Relaxed structures: C2/c SrGa4O7(100) on Fd-3m Si(110)

2 cells of SrGa4O7(100) on 5 of Si(110), with [001] along [001]; the film is strained by +4.2% and −4.8% in the plane and +0.4% along its normal. The learned potential PET-MAD placed the film on the substrate, for up to three pairs of terminations. DFT then relaxed up to 6 Å on each side of the interface, with the rest of the substrate held and the rest of the film rigid, and the same atoms of each slab alone.

The interface (48 Ga, 10 H, 84 O, 120 Si and 12 Sr atoms), relaxed in r2SCAN+rVV10:
274
Lattice="0 5.431 0 -19.2015 0 0 0 0 56" pbc="T T F"
H -19.193 2.223 6.921
H -15.353 2.223 6.921
H -11.513 2.223 6.921
H -7.673 2.223 6.921
H -3.832 2.223 6.921
H -17.27 4.58 6.921
H -13.43 4.58 6.921
H -9.589 4.58 6.921
H -5.749 4.58 6.921
H -1.909 4.58 6.921
Si -17.274 0.02 8.137
Si -13.434 0.02 8.137
Si -9.593 0.02 8.137
Si -5.753 0.02 8.137
Si -1.913 0.02 8.137
Si -19.193 1.355 8.138
Si -15.353 1.355 8.138
Si -11.513 1.355 8.138
Si -7.672 1.355 8.138
Si -3.832 1.355 8.138
Si -19.196 2.723 10.037
Si -15.355 2.723 10.037
Si -11.515 2.723 10.037
Si -7.675 2.723 10.037
Si -3.834 2.723 10.037
Si -17.275 4.077 10.036
Si -13.434 4.077 10.036
Si -9.594 4.077 10.036
Si -5.754 4.077 10.036
Si -1.913 4.077 10.036
Si -19.198 1.359 11.95
Si -15.357 1.359 11.95
Si -11.517 1.359 11.95
Si -7.677 1.359 11.95
Si -3.836 1.359 11.95
Si -17.279 0.004 11.951
Si -13.439 0.004 11.951
Si -9.598 0.004 11.951
Si -5.758 0.004 11.951
Si -1.918 0.004 11.951
Si -15.361 2.716 13.864
Si -11.521 2.716 13.864
Si -7.681 2.716 13.864
Si -3.84 2.716 13.864
Si 0 2.716 13.864
Si -17.281 4.073 13.864
Si -13.441 4.073 13.864
Si -9.601 4.073 13.864
Si -5.76 4.073 13.864
Si -1.92 4.073 13.864
Si -17.281 0 15.784
Si -13.441 0 15.784
Si -9.601 0 15.784
Si -5.76 0 15.784
Si -1.92 0 15.784
Si -15.361 1.358 15.784
Si -11.521 1.358 15.784
Si -7.681 1.358 15.784
Si -3.84 1.358 15.784
Si 0 1.358 15.784
Si -15.361 2.716 17.705
Si -11.521 2.716 17.705
Si -7.681 2.716 17.705
Si -3.84 2.716 17.705
Si 0 2.716 17.705
Si -17.281 4.073 17.705
Si -13.441 4.073 17.705
Si -9.601 4.073 17.705
Si -5.76 4.073 17.705
Si -1.92 4.073 17.705
Si -17.281 0 19.625
Si -13.441 0 19.625
Si -9.601 0 19.625
Si -5.76 0 19.625
Si -1.92 0 19.625
Si -15.361 1.358 19.625
Si -11.521 1.358 19.625
Si -7.681 1.358 19.625
Si -3.84 1.358 19.625
Si 0 1.358 19.625
Si -15.361 2.716 21.545
Si -11.521 2.716 21.545
Si -7.681 2.716 21.545
Si -3.84 2.716 21.545
Si 0 2.716 21.545
Si -17.281 4.073 21.545
Si -13.441 4.073 21.545
Si -9.601 4.073 21.545
Si -5.76 4.073 21.545
Si -1.92 4.073 21.545
Si -17.281 0 23.465
Si -13.441 0 23.465
Si -9.601 0 23.465
Si -5.76 0 23.465
Si -1.92 0 23.465
Si -15.361 1.358 23.465
Si -11.521 1.358 23.465
Si -7.681 1.358 23.465
Si -3.84 1.358 23.465
Si 0 1.358 23.465
Si -5.782 3.994 25.307
Si -11.513 2.708 25.361
Si -3.847 2.708 25.358
Si -15.329 2.773 25.365
Si -0.03 2.773 25.397
Si -9.574 4.003 25.369
Si -17.277 4.103 25.411
Si -13.402 4.123 25.449
Si -7.675 2.581 25.451
Si -1.977 4.161 25.473
Si -17.249 0.157 27.299
Si -11.467 1.367 27.314
Si -0.055 1.391 27.294
Si -15.31 1.468 27.292
Si -4.073 1.469 27.34
Si -5.688 5.18 27.299
Si -13.432 0.069 27.423
Si -7.655 1.1 27.376
Si -9.674 5.242 27.354
Si -2.041 0.135 27.452
Si -11.194 3.235 28.715
Si -5.273 3.2 28.669
Si -17.024 3.767 28.687
Si -19.076 2.894 29.057
Si -7.453 2.321 29.348
Si -15.121 2.55 29.362
Si -13.283 4.136 29.385
Si -9.171 4.058 29.451
Si -1.534 4.49 29.462
Si -3.541 3.554 30.237
O -13.241 4.884 30.902
O -3.291 2.205 31.226
Sr -6.594 4.846 31.245
Sr -10.412 1.449 31.378
O -4.019 4.676 31.407
O -12.625 2.332 31.493
Sr -0.839 1.506 31.622
Sr -15.807 4.309 31.752
Ga -12.426 4.008 32.44
O -18.213 0.271 32.702
O -8.653 0.538 32.738
Ga -13.678 1.506 32.7
Ga -4.181 1.604 32.728
O -10.63 3.645 32.725
O -17.559 3.008 32.758
O -15.36 0.867 32.942
O -5.814 0.925 32.948
O -7.634 3.357 32.866
Ga -2.926 4.281 32.873
O -1.261 3.578 32.984
Ga -9.101 4.314 33.409
O -12.431 0.306 33.471
Ga -17.009 1.434 33.456
Ga -7.4 1.671 33.457
O -13.906 3.263 33.53
Ga -18.802 4.148 33.453
O -2.82 0.579 33.587
O -4.151 3.186 33.731
Ga -12.254 0.447 35.347
O -17.303 1.608 35.278
O -7.724 1.695 35.288
O -18.525 4.332 35.282
O -8.936 4.413 35.27
Ga -14.001 3.222 35.396
Ga -2.643 0.565 35.478
Ga -4.408 3.243 35.554
O -13.592 1.548 36.002
O -10.706 1.152 36.059
O -1.04 1.186 36.064
O -15.576 3.845 36.117
O -12.692 4.289 36.131
Ga -18.556 0.557 36.165
Ga -8.979 0.631 36.17
O -3.924 1.634 36.234
Ga -17.276 3.263 36.174
Ga -7.712 3.347 36.174
O -5.986 3.868 36.183
O -3.075 4.367 36.154
O -17.637 0.21 37.693
Sr -14.907 0.179 37.694
O -8.036 0.21 37.693
Sr -5.306 0.179 37.694
O -18.227 2.896 37.688
Sr -11.347 2.912 37.682
O -8.626 2.896 37.688
Sr -1.746 2.912 37.682
O -12.695 1.467 39.18
O -3.094 1.467 39.18
Ga -17.309 2.482 39.221
Ga -7.708 2.482 39.221
O -13.543 4.169 39.18
O -3.942 4.169 39.18
Ga -18.557 5.205 39.218
Ga -8.957 5.205 39.218
O -15.593 1.922 39.283
O -5.993 1.922 39.283
O -10.672 4.645 39.268
O -1.071 4.645 39.268
Ga -13.994 2.56 39.898
Ga -4.393 2.56 39.898
Ga -12.262 5.284 39.894
Ga -2.661 5.284 39.894
O -18.53 1.411 40.148
O -8.93 1.411 40.148
O -17.332 4.131 40.139
O -7.731 4.131 40.139
O -13.73 2.65 41.746
O -4.129 2.65 41.746
O -12.528 5.372 41.738
O -2.927 5.372 41.738
Ga -18.797 1.504 41.992
Ga -9.196 1.504 41.992
Ga -17.067 4.226 41.985
Ga -7.466 4.226 41.985
O -10.789 2.142 42.615
O -1.188 2.142 42.615
O -15.466 4.867 42.596
O -5.865 4.867 42.596
Ga -12.502 1.575 42.667
Ga -2.901 1.575 42.667
O -17.521 2.622 42.711
O -7.92 2.622 42.711
Ga -13.752 4.298 42.661
Ga -4.151 4.298 42.661
O -18.364 5.321 42.704
O -8.763 5.321 42.704
Sr -16.147 1.177 44.189
O -13.427 1.161 44.196
Sr -6.546 1.177 44.189
O -3.826 1.161 44.196
O -12.836 3.907 44.2
Sr -10.107 3.875 44.201
O -3.236 3.907 44.2
Sr -0.506 3.875 44.201
O -15.495 3.03 45.637
O -5.894 3.03 45.637
O -10.82 0.31 45.657
O -1.219 0.31 45.657
Ga -12.562 0.91 45.807
Ga -2.962 0.91 45.807
Ga -13.743 3.637 45.783
Ga -4.142 3.637 45.783
O -17.505 5.305 45.777
O -7.904 5.305 45.777
O -18.561 2.672 46.232
O -8.96 2.672 46.232
Ga -16.95 3.678 46.423
Ga -7.349 3.678 46.423
Ga -18.917 0.829 46.46
Ga -9.316 0.829 46.46
O -12.511 2.565 46.613
O -2.91 2.565 46.613
O -13.832 5.28 46.628
O -4.231 5.28 46.628
O -18.492 1.044 48.313
O -8.892 1.044 48.313
Ga -18.907 2.889 48.297
Ga -9.306 2.889 48.297
O -17.297 3.842 48.284
O -7.696 3.842 48.284
Ga -12.418 2.677 48.588
Ga -2.818 2.677 48.588
Ga -13.809 5.376 48.621
Ga -4.208 5.376 48.621
Ga -16.953 0.158 48.731
Ga -7.353 0.158 48.731
O -12.352 0.924 48.903
O -2.752 0.924 48.903
O -10.796 3.512 48.87
O -1.195 3.512 48.87
O -13.873 3.635 48.973
O -4.272 3.635 48.973
O -15.409 0.8 49.052
O -5.809 0.8 49.052

The strained slab of C2/c SrGa4O7(100) alone (48 Ga, 84 O and 12 Sr atoms), relaxed in r2SCAN+rVV10:
144
Lattice="0 5.431 0 -19.2015 0 0 0 0 30.72" pbc="T T F"
O -13.019 2.53 6.557
O -3.418 2.53 6.557
O -13.226 5.244 6.556
O -3.625 5.244 6.556
Sr -10.934 1.259 6.861
Sr -1.333 1.259 6.861
Sr -15.311 3.973 6.857
Sr -5.71 3.973 6.857
Ga -13.735 1.275 7.724
Ga -4.134 1.275 7.724
Ga -12.511 3.991 7.727
Ga -2.91 3.991 7.727
O -18.469 0.421 7.774
O -8.869 0.421 7.774
O -15.531 0.843 7.772
O -5.93 0.843 7.772
O -17.379 3.138 7.772
O -7.778 3.138 7.772
O -10.716 3.556 7.782
O -1.115 3.556 7.782
Ga -17.114 1.454 8.451
Ga -7.514 1.454 8.451
Ga -18.732 4.169 8.457
Ga -9.131 4.169 8.457
O -12.349 0.44 8.792
O -2.748 0.44 8.792
O -13.9 3.155 8.792
O -4.299 3.155 8.792
O -17.347 1.578 10.297
O -7.747 1.578 10.297
O -18.494 4.294 10.304
O -8.894 4.294 10.304
Ga -12.241 0.454 10.628
Ga -2.64 0.454 10.628
Ga -14.004 3.167 10.629
Ga -4.403 3.167 10.629
Ga -18.539 0.494 11.261
Ga -8.938 0.494 11.261
O -10.638 1.073 11.252
O -1.037 1.073 11.252
O -13.541 1.554 11.327
O -3.941 1.554 11.327
Ga -17.302 3.204 11.26
Ga -7.701 3.204 11.26
O -15.604 3.787 11.259
O -6.003 3.787 11.259
O -12.705 4.271 11.324
O -3.104 4.271 11.324
O -17.624 0.138 12.801
Sr -14.894 0.107 12.802
O -8.023 0.138 12.801
Sr -5.293 0.107 12.802
O -18.214 2.823 12.796
Sr -11.334 2.839 12.789
O -8.614 2.823 12.796
Sr -1.733 2.839 12.789
O -12.682 1.394 14.288
O -3.081 1.394 14.288
Ga -17.297 2.41 14.328
Ga -7.696 2.41 14.328
O -13.53 4.096 14.288
O -3.929 4.096 14.288
Ga -18.545 5.133 14.325
Ga -8.944 5.133 14.325
O -15.581 1.849 14.39
O -5.98 1.849 14.39
O -10.659 4.572 14.376
O -1.059 4.572 14.376
Ga -13.981 2.487 15.005
Ga -4.38 2.487 15.005
Ga -12.249 5.211 15.002
Ga -2.649 5.211 15.002
O -17.319 4.058 15.247
O -7.719 4.058 15.247
O -18.517 1.338 15.256
O -8.917 1.338 15.256
O -12.515 5.3 16.846
O -2.914 5.3 16.846
O -13.717 2.577 16.854
O -4.117 2.577 16.854
Ga -18.784 1.432 17.099
Ga -9.183 1.432 17.099
Ga -17.054 4.154 17.093
Ga -7.453 4.154 17.093
O -10.776 2.07 17.723
O -1.175 2.07 17.723
O -15.453 4.794 17.704
O -5.852 4.794 17.704
Ga -12.489 1.503 17.774
Ga -2.889 1.503 17.774
O -17.508 2.549 17.819
O -7.907 2.549 17.819
Ga -13.739 4.225 17.768
Ga -4.138 4.225 17.768
O -18.351 5.248 17.812
O -8.751 5.248 17.812
Sr -16.134 1.104 19.297
O -13.414 1.089 19.303
Sr -6.533 1.104 19.297
O -3.813 1.089 19.303
O -12.824 3.834 19.308
Sr -10.094 3.803 19.309
O -3.223 3.834 19.308
Sr -0.493 3.803 19.309
O -15.482 2.957 20.745
O -5.882 2.957 20.745
O -10.807 0.237 20.764
O -1.206 0.237 20.764
Ga -12.55 0.837 20.915
Ga -2.949 0.837 20.915
Ga -13.73 3.565 20.891
Ga -4.129 3.565 20.891
O -17.492 5.232 20.885
O -7.891 5.232 20.885
O -18.548 2.6 21.339
O -8.947 2.6 21.339
Ga -16.937 3.605 21.531
Ga -7.336 3.605 21.531
Ga -18.904 0.756 21.568
Ga -9.303 0.756 21.568
O -12.498 2.493 21.721
O -2.898 2.493 21.721
O -13.819 5.207 21.736
O -4.218 5.207 21.736
O -18.48 0.972 23.421
O -8.879 0.972 23.421
Ga -18.894 2.817 23.405
Ga -9.293 2.817 23.405
O -17.284 3.769 23.391
O -7.683 3.769 23.391
Ga -12.406 2.605 23.696
Ga -2.805 2.605 23.696
Ga -13.797 5.304 23.729
Ga -4.196 5.304 23.729
Ga -16.941 0.085 23.839
Ga -7.34 0.085 23.839
O -12.34 0.851 24.011
O -2.739 0.851 24.011
O -10.783 3.44 23.977
O -1.183 3.44 23.977
O -13.86 3.563 24.08
O -4.26 3.563 24.08
O -15.397 0.728 24.159
O -5.796 0.728 24.159
